Relaxed structures: F-43m ScNiSb(100) on F-43m InP(100)

2 cells of ScNiSb(100) on 2 of InP(100), with [001] along [001]; the film is strained by −3.0% and −3.0% in the plane and +2.0% along its normal. The learned potential PET-MAD placed the film on the substrate, for up to three pairs of terminations. DFT then relaxed up to 6 Å on each side of the interface, with the rest of the substrate held and the rest of the film rigid, and the same atoms of each slab alone.

The interface (16 In, 16 Ni, 16 P, 16 Sb and 16 Sc atoms), relaxed in r2SCAN+rVV10:
80
Lattice="4.162 4.162 0 -4.162 4.162 0 0 0 60.48" pbc="T T F"
In -0.001 0.005 6.891
P 0.001 2.387 7.098
P 0.001 5.946 7.096
In -2.08 6.242 8.651
In 2.078 6.242 8.652
P -2.088 4.161 10.139
P 2.088 4.16 10.14
In 0 0 11.603
In 0 4.162 11.603
P 0 2.081 13.074
P 0 6.243 13.074
In -2.081 2.081 14.546
In 2.081 2.081 14.546
P -2.081 4.162 16.017
P 2.081 4.162 16.017
In 0 0 17.489
In 0 4.162 17.489
P 0 2.081 18.96
P 0 6.243 18.96
In -2.081 2.081 20.432
In 2.081 2.081 20.432
P -2.081 4.162 21.903
P 2.081 4.162 21.903
In 0 0 23.375
In 0 4.162 23.375
P -0.002 2.096 24.849
P -0.002 6.228 24.849
In 2.079 2.079 26.325
In 2.079 6.241 26.325
P -2.407 4.16 27.819
P 2.401 4.16 27.818
In -0.003 4.159 28.535
Ni 4.159 4.159 29.18
Sb -0.003 2.028 30.727
Sc -2.055 4.159 30.684
Sc 2.048 4.159 30.684
Sb -0.004 6.29 30.727
Ni 2.077 2.078 32.25
Ni 2.077 6.24 32.251
Sc -0.004 2.081 33.801
Sb -2.087 4.159 33.792
Sb 2.079 4.159 33.792
Sc -0.004 6.237 33.801
Ni -0.004 4.159 35.333
Ni 4.158 4.159 35.333
Sb -0.002 2.079 36.88
Sc -2.084 4.159 36.88
Sc 2.078 4.159 36.88
Sb -0.002 6.241 36.88
Ni 2.076 2.078 38.426
Ni 2.077 6.24 38.426
Sc -0.003 2.078 39.973
Sb -2.083 4.16 39.974
Sb 2.079 4.16 39.974
Sc -0.003 6.24 39.973
Ni -0.004 4.159 41.519
Ni 4.158 4.159 41.519
Sb -0.002 2.079 43.067
Sc -2.084 4.159 43.066
Sc 2.078 4.159 43.066
Sb -0.002 6.241 43.067
Ni 2.076 2.078 44.612
Ni 2.077 6.24 44.612
Sc -0.003 2.078 46.16
Sb -2.083 4.16 46.16
Sb 2.079 4.16 46.16
Sc -0.003 6.24 46.16
Ni -0.004 4.159 47.706
Ni 4.158 4.159 47.706
Sb -0.003 2.077 49.219
Sc -2.083 4.162 49.249
Sc 2.078 4.162 49.249
Sb -0.003 6.245 49.218
Ni 2.077 2.082 50.746
Ni 2.077 6.243 50.747
Sc -0.001 2.088 52.265
Sc 0 6.243 52.26
Sb -2.15 4.167 52.382
Sb 2.146 4.164 52.384
Ni -0.005 4.163 53.613

The strained slab of F-43m ScNiSb(100) alone (16 Ni, 16 Sb and 16 Sc atoms), relaxed in r2SCAN+rVV10:
48
Lattice="4.162 4.162 0 -4.162 4.162 0 0 0 38.4" pbc="T T F"
Ni 4.157 4.157 7.121
Sb -0.007 2.135 8.332
Sb -0.007 6.179 8.333
Sc -2.074 4.157 8.442
Sc 2.06 4.157 8.442
Ni 2.074 2.076 9.961
Ni 2.075 6.238 9.961
Sc -0.007 2.066 11.464
Sb -2.081 4.157 11.489
Sb 2.068 4.157 11.489
Sc -0.007 6.248 11.464
Ni -0.007 4.157 13.014
Ni 4.155 4.157 13.014
Sb -0.005 2.077 14.562
Sc -2.087 4.158 14.561
Sc 2.075 4.158 14.561
Sb -0.005 6.239 14.562
Ni 2.074 2.076 16.107
Ni 2.074 6.238 16.107
Sc -0.006 2.077 17.655
Sb -2.086 4.158 17.655
Sb 2.076 4.158 17.655
Sc -0.006 6.239 17.655
Ni -0.007 4.157 19.201
Ni 4.155 4.157 19.201
Sb -0.005 2.077 20.748
Sc -2.087 4.158 20.748
Sc 2.075 4.158 20.748
Sb -0.005 6.239 20.748
Ni 2.074 2.076 22.294
Ni 2.074 6.238 22.294
Sc -0.006 2.077 23.841
Sb -2.086 4.158 23.842
Sb 2.076 4.158 23.842
Sc -0.006 6.239 23.841
Ni -0.007 4.157 25.387
Ni 4.155 4.157 25.387
Sb -0.005 2.076 26.901
Sc -2.086 4.16 26.93
Sc 2.075 4.161 26.93
Sb -0.006 6.243 26.9
Ni 2.075 2.08 28.427
Ni 2.075 6.241 28.428
Sc -0.003 2.086 29.946
Sc -0.003 6.242 29.942
Sb -2.153 4.165 30.063
Sb 2.143 4.163 30.066
Ni -0.007 4.161 31.295

The interface (16 In, 16 Ni, 16 P, 16 Sb and 16 Sc atoms), relaxed in r2SCAN+rVV10:
80
Lattice="4.162 4.162 0 -4.162 4.162 0 0 0 64" pbc="T T F"
P 0.004 6.188 7.759
In -1.606 6.25 9.582
In 1.603 6.253 9.592
P -2.086 4.17 10.993
P 2.081 4.167 10.99
In -0.003 0.025 12.489
In -0.002 4.137 12.484
P 0 2.081 13.953
P 0 6.243 13.953
In -2.081 2.081 15.424
In 2.081 2.081 15.424
P -2.081 4.162 16.896
P 2.081 4.162 16.896
In 0 0 18.367
In 0 4.162 18.367
P 0 2.081 19.839
P 0 6.243 19.839
In -2.081 2.081 21.31
In 2.081 2.081 21.31
P -2.081 4.162 22.782
P 2.081 4.162 22.782
In 0 0 24.253
In 0 4.162 24.253
P 0 2.081 25.725
P 0 6.243 25.725
In -2.065 2.083 27.203
In 2.065 2.083 27.203
P -2.083 4.164 28.678
P 2.079 4.164 28.678
In -0.002 4.527 30.156
In -0.002 7.969 30.156
P -0.007 2.087 31.765
Ni -0.006 6.249 31.98
Sc -0.007 0.032 33.309
Sc -0.007 4.143 33.31
Sb 1.991 6.25 33.365
Sb -2.004 6.25 33.364
Ni -2.088 4.169 34.871
Ni 2.074 4.169 34.872
Sc -2.072 2.088 36.43
Sc 2.057 2.088 36.429
Sb -0.007 4.183 36.417
Sb 4.155 4.156 36.417
Ni -0.008 2.089 37.961
Ni -0.008 6.25 37.961
Sc -0.007 0.009 39.508
Sb -2.088 2.091 39.508
Sb 2.074 2.091 39.508
Sc -0.007 4.171 39.508
Ni -2.089 4.17 41.054
Ni 2.074 4.17 41.054
Sb -0.007 0.01 42.602
Sc -2.088 2.09 42.601
Sc 2.074 2.09 42.601
Sb -0.007 4.172 42.602
Ni -0.008 2.089 44.147
Ni -0.008 6.25 44.147
Sc -0.007 0.009 45.695
Sb -2.088 2.091 45.695
Sb 2.074 2.091 45.695
Sc -0.007 4.171 45.695
Ni -2.089 4.17 47.24
Ni 2.074 4.17 47.24
Sb -0.007 0.01 48.788
Sc -2.088 2.09 48.788
Sc 2.074 2.09 48.788
Sb -0.007 4.172 48.788
Ni -0.008 2.089 50.334
Ni -0.008 6.25 50.334
Sb -2.089 2.09 51.847
Sb 2.078 2.09 51.846
Sc -0.005 0.01 51.877
Sc -0.004 4.171 51.877
Ni -2.085 4.17 53.374
Ni 2.076 4.17 53.375
Sc -2.078 2.092 54.893
Sc 2.077 2.093 54.888
Sb -0.002 4.239 55.012
Sb 0 8.267 55.01
Ni -0.004 2.088 56.241
